Relaxed point defects in ZrTi3N4 (Pm-3m)

Each is one defect in a periodic cell, named by the atoms that it adds and removes. Nearby atoms may have rearranged, and its site needn't be the most stable one. Unless it was free, the lattice is the bulk crystal's, which may come from another functional.

One interstitial He atom (HeN32Ti24Zr8), relaxed in r2SCAN with the lattice free:
65
Lattice="8.719 -0.0074 -0.0074 -0.0074 8.719 0.0074 8.7041 8.719 8.7188" pbc="T T T"
Zr 0.016 0.016 0.013
Zr 4.362 0.014 0.011
N 8.719 2.186 0.015
N 2.183 4.376 0.023
Zr 4.36 4.36 0.013
N 6.542 4.376 0.005
Zr 8.725 4.363 0.03
N 8.711 6.545 0.005
N 2.369 2.007 2.004
Ti 8.523 2.12 2.117
Ti 2.249 4.572 2.124
Ti 4.396 2.177 2.174
N 6.522 2.187 2.184
N 4.35 4.376 2.19
Ti 6.504 4.426 2.2
N 8.665 4.422 2.182
Ti 4.403 6.55 2.183
N 2.181 6.573 2.192
N 6.534 6.554 2.193
Ti 8.662 6.584 2.2
Ti 2.192 8.699 2.181
N 4.377 8.711 2.192
Ti 6.538 8.685 2.183
N 8.711 8.737 2.19
He 9.976 3.112 3.109
N 6.531 4.376 4.373
Zr 8.703 4.384 4.381
N 10.903 4.422 4.419
Zr 13.055 4.363 4.36
Ti 6.542 6.546 4.389
N 13.08 6.545 4.373
N 8.711 6.557 4.373
Ti 10.885 6.584 4.423
Zr 4.353 8.735 4.365
N 6.535 8.727 4.381
N 10.895 8.737 4.373
Zr 8.718 8.752 4.367
Ti 6.496 10.922 4.43
N 8.658 10.904 4.427
N 13.062 10.904 4.373
Ti 10.96 10.839 4.569
Ti 8.696 6.546 6.543
N 15.25 6.55 6.547
N 8.704 8.727 6.55
Ti 10.902 8.685 6.547
N 13.084 8.715 6.547
Ti 13.114 10.897 6.547
N 13.072 13.095 6.55
N 10.892 6.554 6.551
Ti 13.091 6.556 6.553
Ti 15.243 8.708 6.553
Ti 8.654 10.922 6.588
N 10.893 10.906 6.57
N 15.246 10.907 6.551
Ti 6.534 13.111 6.55
N 8.704 13.095 6.561
Ti 10.878 13.145 6.588
N 10.893 8.711 8.707
N 15.249 8.715 8.712
Ti 10.904 10.896 8.696
N 13.089 10.906 8.708
Ti 15.25 10.897 8.682
Ti 10.894 15.269 8.689
N 13.077 15.269 8.72
Ti 15.235 15.275 8.712

One N vacancy (N35Ti27Zr9), relaxed in r2SCAN:
71
Lattice="0 8.6869 4.3435 8.6869 -4.3435 0 4.3435 0 -8.6869" pbc="T T T"
Ti 8.709 -2.167 -6.516
N 10.849 -2.173 -6.506
Ti 6.514 -0.12 -6.51
N 4.347 0.006 -6.516
N 8.686 0.008 -6.518
Ti 10.859 0 -6.515
Ti 4.224 2.166 -6.517
N 4.344 4.335 -6.512
Zr 8.684 0.002 -4.354
N 6.512 4.342 -4.352
Ti 6.517 -2.162 -4.337
N 8.686 -2.17 -4.335
Ti 10.863 -2.17 -4.321
Zr 4.346 0.011 -4.346
N 6.514 0.003 -4.349
N 10.861 0.008 -4.337
N 4.352 2.174 -4.344
N 8.681 2.171 -4.347
Ti 10.841 2.183 -4.34
Zr 4.349 4.338 -4.349
Zr 8.676 4.341 -4.346
N 10.859 4.343 -4.343
N 4.337 6.513 -4.336
Ti 6.515 6.515 -4.343
Ti 6.521 2.17 -4.224
N 6.517 -2.173 -2.173
Ti 8.68 -2.174 -2.162
Ti 2.173 -0.022 -2.167
N 4.351 -0.006 -2.17
Ti 6.527 -0.003 -2.189
N 8.687 0 -2.172
Ti 10.847 0.003 -2.154
N 2.171 2.162 -2.182
Ti 4.343 2.172 -2.172
N 6.516 2.181 -2.162
Ti 8.693 2.174 -2.182
N 10.857 2.173 -2.17
N 4.336 4.35 -2.174
N 8.695 4.342 -2.173
Ti 10.869 4.337 -2.169
Ti 6.514 4.366 -2.176
Ti 4.34 6.533 -2.16
N 6.524 6.505 -2.171
Ti 2.166 2.173 -0.12
N 4.35 -2.17 -0.008
Ti 6.533 -2.183 -0.003
N 8.693 -2.171 0.003
Zr 0.011 0.003 0.002
N 2.174 0.001 0.008
Zr 4.338 0.006 0.006
N 6.513 -0.008 -0.006
Zr 8.689 -0.002 0.011
N 4.335 2.169 0.001
Ti 6.511 2.17 -0.022
N 8.688 2.17 -0.008
N 2.172 4.34 0.006
Zr 4.341 4.333 0.003
Zr 8.687 4.343 0
N 6.513 4.352 0.001
Ti 2.169 6.505 -0.006
N 4.343 6.515 0
N 2.173 8.678 -0.001
Ti 4.463 2.177 2.173
N 6.525 2.173 2.162
Ti 8.665 2.167 2.173
N 4.34 4.337 2.172
Ti 6.505 4.35 2.169
N 8.678 4.345 2.173
Ti 2.173 4.463 2.166
N 2.162 6.525 2.171
Ti 4.347 6.498 2.16
